Relaxed surfaces of CsLiCa2Re2O10 (P4/nmm)

Miller indices refer to the conventional cell with roughly a = 5.5 Å, c = 17.8 Å. A slab's termination, or an adsorbate's site, needn't be the most stable one. Unless it was free, the lattice is the bulk crystal's, which may come from another functional.

A (001) slab (4 Ca, 2 Cs, 2 Li, 20 O and 4 Re atoms), relaxed in r2SCAN:
32
Lattice="5.4749 0 0 0 5.4749 0 0 0 31.5423" pbc="T T F"
O 4.106 4.106 8.195
Cs 1.369 1.369 8.478
Re 4.106 4.106 9.931
O 2.872 2.872 10.478
O 5.34 2.872 10.478
O 2.872 5.34 10.478
O 5.34 5.34 10.478
Ca 4.106 1.369 11.913
Ca 1.369 4.106 11.913
O 0.124 0.124 13.337
O 2.614 0.124 13.337
O 0.124 2.614 13.337
O 2.614 2.614 13.337
Re 1.369 1.369 13.879
Li 4.106 4.106 14.035
O 1.369 1.369 15.594
O 4.106 4.106 15.948
Li 1.369 1.369 17.508
Re 4.106 4.106 17.663
O 2.861 2.861 18.205
O 5.351 2.861 18.205
O 2.861 5.351 18.205
O 5.351 5.351 18.205
Ca 4.106 1.369 19.629
Ca 1.369 4.106 19.629
O 0.135 0.135 21.064
O 2.603 0.135 21.064
O 0.135 2.603 21.064
O 2.603 2.603 21.064
Re 1.369 1.369 21.611
Cs 4.106 4.106 23.064
O 1.369 1.369 23.347

A (102) slab (12 Ca, 6 Cs, 6 Li, 60 O and 12 Re atoms), relaxed in r2SCAN:
96
Lattice="5.4749 0 0 0 21.0907 0 0 0 29.8843" pbc="T T F"
O 0.104 19.719 8.251
O 2.633 19.719 8.251
Cs 4.106 1.2 8.464
Li 4.106 11.668 9.048
Ca 4.106 18.065 8.995
O 0.098 10.456 9.241
O 2.64 10.456 9.241
O 4.106 13.519 9.261
O 2.889 16.115 9.462
O 5.323 16.115 9.462
Re 1.369 19.76 9.528
O 4.106 4.032 9.716
Ca 4.106 8.674 9.689
O 2.878 6.672 9.894
O 5.334 6.672 9.894
O 1.369 0.316 10.134
Re 4.106 14.971 10.205
Re 1.369 10.283 10.538
O 0.16 18.777 10.54
O 2.577 18.777 10.54
Re 4.106 5.528 10.608
Ca 1.369 16.698 11.154
O 0.137 9.154 11.345
O 2.601 9.154 11.345
O 1.369 11.749 11.43
O 2.854 14.764 11.536
O 5.359 14.764 11.536
Ca 1.369 7.125 11.722
O 2.882 5.313 11.961
O 5.33 5.313 11.961
Cs 1.369 2.829 12.143
Li 1.369 13.426 12.412
Cs 4.106 19.546 12.925
Li 4.106 8.912 13.021
O 0.137 17.072 13.215
O 2.6 17.072 13.215
Ca 4.106 15.205 13.53
O 0.122 7.558 13.763
O 2.616 7.558 13.763
O 4.106 10.637 13.866
Ca 4.106 5.68 14.013
O 2.861 13.215 14.029
O 5.352 13.215 14.029
O 4.106 1.074 14.419
O 2.874 3.665 14.562
O 5.339 3.665 14.562
Re 1.369 16.883 14.552
Re 4.106 12.089 14.783
Re 1.369 7.353 15.102
Re 4.106 2.558 15.332
O 0.136 15.776 15.322
O 2.601 15.776 15.322
O 1.369 18.367 15.465
O 0.123 6.227 15.856
O 2.614 6.227 15.856
Ca 1.369 13.762 15.871
O 1.369 8.804 16.018
O 2.859 11.884 16.121
O 5.353 11.884 16.121
Ca 1.369 4.237 16.354
O 2.875 2.37 16.669
O 5.338 2.37 16.669
Li 1.369 10.53 16.863
Cs 1.369 20.986 16.96
Li 4.106 6.016 17.472
Cs 4.106 16.613 17.741
O 0.145 14.128 17.924
O 2.593 14.128 17.924
Ca 4.106 12.317 18.163
O 0.116 4.678 18.348
O 2.621 4.678 18.348
O 4.106 7.693 18.454
O 2.874 10.288 18.54
O 5.338 10.288 18.54
Ca 4.106 2.743 18.73
O 2.898 0.665 19.344
O 5.315 0.665 19.344
Re 4.106 9.158 19.347
Re 1.369 13.913 19.276
Re 1.369 4.471 19.679
O 4.106 19.126 19.75
O 0.141 12.769 19.991
O 2.597 12.769 19.991
Ca 1.369 10.768 20.195
O 1.369 15.41 20.168
O 0.152 3.326 20.422
O 2.586 3.326 20.422
Re 4.106 20.772 20.357
O 1.369 5.923 20.623
O 2.835 8.986 20.643
O 5.377 8.986 20.643
Li 1.369 7.774 20.836
Ca 1.369 1.377 20.889
Cs 1.369 18.242 21.421
O 2.842 20.813 21.634
O 5.371 20.813 21.634

A (112) slab (12 Ca, 6 Cs, 6 Li, 60 O and 12 Re atoms), relaxed in r2SCAN with the first 38 atoms held:
96
Lattice="7.7427 0 0 0 19.618 0 0 0 29.6347" pbc="T T F"
Re 3.871 10.435 12.514
O 2.129 10.938 12.73
O 5.614 10.938 12.73
O 2.129 2.568 13.348
O 5.614 2.568 13.348
Re 3.871 3.071 13.564
O 0 18.867 13.838
O 1.761 13.563 13.857
O 5.982 13.563 13.857
Re 0 14.06 14.071
Li 3.871 14.2 14.131
Cs 0 4.443 14.153
O 3.871 18.728 14.16
O 3.871 4.674 14.252
O 3.871 10.25 14.33
Ca 1.936 0.488 14.561
Ca 5.807 0.488 14.561
O 0 10.098 14.686
O 0 15.636 14.748
O 3.871 1.881 14.949
O 3.871 15.96 14.887
Ca 1.936 11.491 15.074
Ca 5.807 11.491 15.074
O 0 1.728 15.304
O 0 7.305 15.382
Cs 3.871 7.536 15.482
O 0 12.868 15.475
Li 0 17.397 15.504
Re 3.871 17.536 15.564
O 3.871 12.73 15.797
O 2.111 18.034 15.778
O 5.632 18.034 15.778
Re 0 8.907 16.071
O 1.742 9.41 16.287
O 6 9.41 16.287
O 1.742 1.04 16.905
O 6 1.04 16.905
Re 0 1.543 17.121
O 0 6.107 8.963
O 3.871 16.587 9.115
O 1.574 4.148 9.719
O 6.168 4.148 9.719
Cs 3.871 5.954 9.996
Re 0 4.877 10.199
O 2.231 14.957 10.286
O 5.512 14.957 10.286
O 0 0.672 10.646
Re 3.871 15.687 10.576
Li 0 15.607 10.845
Ca 1.747 2.238 11.101
Ca 5.996 2.238 11.101
O 3.871 11.598 11.094
O 0 17.494 11.317
O 0 3.405 11.542
O 0 5.998 11.566
Ca 2.134 13.142 11.638
Ca 5.609 13.142 11.638
O 3.871 3.127 11.702
O 3.871 16.979 11.733
O 3.871 8.822 11.873
Cs 0 8.862 11.975
Re 0 19.075 12.003
O 3.871 14.313 12.137
O 0 14.118 12.197
O 1.779 19.569 12.201
O 5.964 19.569 12.201
Li 3.871 18.694 12.281
O 2.092 12.028 17.434
O 5.65 12.028 17.434
Li 0 12.903 17.353
O 3.871 17.479 17.438
O 0 17.283 17.497
Re 3.871 12.521 17.632
Cs 3.871 3.117 17.66
O 0 3.156 17.762
O 0 8.852 17.933
O 0 14.617 17.902
Ca 1.737 18.454 17.997
Ca 6.006 18.454 17.997
O 3.871 5.98 18.069
O 3.871 8.574 18.092
O 3.871 14.102 18.317
O 0 0.38 18.541
Ca 2.124 9.741 18.533
Ca 5.618 9.741 18.533
Li 3.871 15.99 18.79
O 3.871 11.306 18.989
Re 0 15.909 19.059
O 1.64 16.639 19.349
O 6.102 16.639 19.349
Re 3.871 7.101 19.436
Cs 0 6.024 19.639
O 2.297 7.83 19.915
O 5.446 7.83 19.915
O 0 15.009 20.52
O 3.871 5.871 20.672

A (113) slab (16 Ca, 8 Cs, 8 Li, 80 O and 16 Re atoms), relaxed in r2SCAN with the first 64 atoms held:
128
Lattice="7.7427 0 0 3.8714 21.443 0 0 0 31.7384" pbc="T T F"
O 7.743 6.617 12.842
O 2.111 9.962 12.924
O 5.632 9.962 12.924
O 3.871 6.408 13.167
Re 3.871 10.417 13.218
Li 7.743 10.545 13.3
O 3.871 3.538 13.39
Cs 7.743 3.749 13.527
Ca 1.936 7.717 13.78
Ca 5.807 7.717 13.78
O 3.871 15.196 13.785
O 6 18.551 13.853
O 9.485 18.551 13.853
O 3.871 11.859 14.146
O 7.743 15.006 14.08
Re 7.743 19.011 14.149
Re 3.871 5.004 14.335
O 7.743 12.156 14.338
O 3.871 9.009 14.404
O 2.129 5.464 14.631
O 5.614 5.464 14.631
O 7.743 8.819 14.699
Ca 5.807 16.298 14.704
Ca 9.678 16.298 14.704
Cs 3.871 20.265 14.957
O 7.743 20.477 15.094
Li 3.871 13.47 15.184
Re 7.743 13.597 15.266
O 7.743 17.607 15.317
O 5.982 14.053 15.56
O 9.503 14.053 15.56
O 3.871 17.398 15.642
O 3.871 4.52 16.096
O 1.761 7.865 16.179
O 5.982 7.865 16.179
O 7.743 4.311 16.421
Re 7.743 8.321 16.472
O 7.743 1.441 16.645
Li 3.871 8.448 16.554
Cs 3.871 1.652 16.781
Ca 1.936 5.62 17.035
Ca 5.807 5.62 17.035
O 7.743 13.099 17.04
O 5.614 16.454 17.107
O 9.872 16.454 17.107
O 3.871 12.909 17.334
O 7.743 9.762 17.401
Re 3.871 16.914 17.403
Re 7.743 2.907 17.589
O 3.871 10.059 17.592
O 7.743 6.912 17.659
O 1.742 3.367 17.886
O 6 3.367 17.886
O 3.871 6.722 17.953
Ca 5.807 14.201 17.958
Ca 9.678 14.201 17.958
Cs 7.743 18.169 18.212
O 3.871 18.38 18.348
Li 7.743 11.373 18.439
Re 3.871 11.5 18.521
O 3.871 15.51 18.572
O 5.632 11.956 18.814
O 9.854 11.956 18.814
O 7.743 15.301 18.897
O 7.743 13.722 8.721
O 6.099 11.936 9.625
O 9.386 11.936 9.625
O 7.743 8.486 9.857
O 7.743 1.257 9.992
Re 7.743 12.607 10.025
O 7.743 5.628 10.189
Li 3.871 12.48 10.29
Cs 3.871 5.694 10.394
O 5.46 20.697 10.538
O 10.025 20.697 10.538
Ca 6.004 9.926 10.662
Ca 9.481 9.926 10.662
O 3.871 17.126 10.868
Re 7.743 7.109 11.065
O 3.871 14.259 11.072
Re 3.871 21.349 11.089
O 1.765 7.58 11.341
O 5.978 7.58 11.341
O 7.743 10.997 11.344
Cs 3.871 0.857 11.419
O 3.871 10.787 11.379
O 7.743 13.7 11.369
Ca 5.612 18.595 11.581
Ca 9.873 18.595 11.581
Re 3.871 15.705 12.009
Li 7.743 15.282 12.232
O 3.871 19.686 12.207
O 5.647 16.162 12.288
O 9.838 16.162 12.288
O 7.743 19.374 12.321
O 7.743 0.837 12.585
O 7.743 21.081 19.153
O 7.743 2.544 19.417
O 3.871 2.232 19.531
O 2.095 5.756 19.451
O 5.647 5.756 19.451
Li 7.743 6.636 19.506
Re 3.871 6.213 19.73
Ca 2.13 3.323 20.158
Ca 5.612 3.323 20.158
Cs 3.871 21.061 20.319
O 7.743 8.217 20.369
O 7.743 10.921 20.394
O 3.871 11.131 20.36
O 5.978 14.337 20.398
O 9.508 14.337 20.398
Re 3.871 0.569 20.65
O 3.871 7.659 20.666
Re 7.743 14.809 20.673
O 3.871 4.792 20.87
Ca 6.004 11.992 21.076
Ca 9.481 11.992 21.076
O 2.282 1.221 21.2
O 5.46 1.221 21.2
Cs 3.871 16.223 21.344
Li 3.871 9.437 21.449
O 7.743 16.29 21.55
Re 7.743 9.311 21.713
O 7.743 20.66 21.746
O 7.743 13.432 21.881
O 6.099 9.982 22.113
O 9.386 9.982 22.113
O 7.743 8.196 23.018

A (103) slab (12 Ca, 6 Cs, 6 Li, 60 O and 12 Re atoms), relaxed in r2SCAN with the first 36 atoms held:
96
Lattice="5.4749 0 0 0 24.3863 0 0 0 28.8404" pbc="T T F"
Li 4.106 5.585 12.237
O 4.106 21.966 12.349
O 1.369 18.006 12.444
Li 1.369 10 12.557
Ca 4.106 2.176 12.834
O 0.124 4.067 12.873
O 2.614 4.067 12.873
O 2.874 0.103 12.982
O 5.338 0.103 12.982
O 4.106 7.001 13.527
Re 4.106 23.255 13.524
Ca 4.106 11.565 13.983
O 0.137 13.454 14.037
O 2.601 13.454 14.037
O 2.861 9.507 14.127
O 5.351 9.507 14.127
Re 1.369 3.629 14.158
Cs 4.106 15.976 14.298
Cs 1.369 20.308 14.542
O 0.124 2.39 14.713
O 2.614 2.39 14.713
Re 4.106 8.269 14.682
O 2.874 22.83 14.803
O 5.338 22.83 14.803
Ca 1.369 0.332 14.858
O 1.369 4.896 15.313
Re 1.369 13.029 15.316
O 0.137 11.795 15.858
O 2.601 11.795 15.858
O 2.861 7.831 15.967
O 5.351 7.831 15.967
Ca 1.369 9.721 16.006
Li 4.106 1.897 16.284
O 4.106 18.278 16.396
O 1.369 14.318 16.491
Li 1.369 6.313 16.604
O 4.106 1.301 8.356
O 2.873 3.874 8.929
O 5.339 3.874 8.929
O 0.098 7.697 8.868
O 2.639 7.697 8.868
Li 4.106 8.921 8.894
Ca 4.106 5.856 9.002
Re 4.106 2.633 9.452
O 4.106 10.715 9.454
O 0.109 17.106 10.018
O 2.629 17.106 10.018
Re 1.369 7.316 10.12
O 2.891 13.226 10.158
O 5.321 13.226 10.158
Ca 4.106 15.238 10.182
Cs 1.369 24.23 10.366
Cs 4.106 19.468 10.631
O 0.132 6.08 10.742
O 2.605 6.08 10.742
Re 4.106 11.955 10.661
O 2.88 2.193 10.754
O 5.333 2.193 10.754
Ca 1.369 4.006 10.799
O 1.369 8.623 11.23
Re 1.369 16.717 11.252
O 2.857 11.489 11.93
O 5.355 11.489 11.93
Ca 1.369 13.378 11.948
O 0.152 15.476 11.866
O 2.586 15.476 11.866
O 0.12 0.408 16.91
O 2.617 0.408 16.91
Ca 4.106 22.906 16.893
O 2.889 20.808 16.975
O 5.323 20.808 16.975
O 4.106 3.275 17.61
Re 4.106 19.567 17.588
Ca 4.106 7.891 18.042
O 2.87 5.817 18.099
O 5.343 5.817 18.099
O 0.142 9.705 18.086
O 2.595 9.705 18.086
Cs 1.369 16.815 18.21
Re 1.369 24.329 18.179
Cs 4.106 12.054 18.474
Re 4.106 4.582 18.72
Ca 1.369 21.046 18.659
O 0.154 23.058 18.683
O 2.584 23.058 18.683
O 2.846 19.178 18.822
O 5.366 19.178 18.822
O 1.369 1.183 19.386
Re 1.369 9.264 19.389
Ca 1.369 6.041 19.838
Li 1.369 2.977 19.947
O 0.136 8.023 19.912
O 2.602 8.023 19.912
O 2.836 4.2 19.972
O 5.377 4.2 19.972
O 1.369 10.597 20.484
